Relaxed structures: bilayer AlGeTe3

The layers stand free in vacuum.

One layer alone (2 Al, 2 Ge and 6 Te atoms), relaxed in r2SCAN+rVV10:
10
Lattice="6.9308 0 0 -3.4654 6.0023 0 0 0 25.92" pbc="T T F"
Te 2.517 0 14.785
Te -1.259 2.18 14.785
Te 2.207 3.822 14.785
Ge 0 0 15.36
Al 3.465 2.001 16.552
Al 0 4.002 16.552
Ge 0 0 17.745
Te 4.414 0 18.318
Te 1.258 2.179 18.318
Te -2.207 3.823 18.318
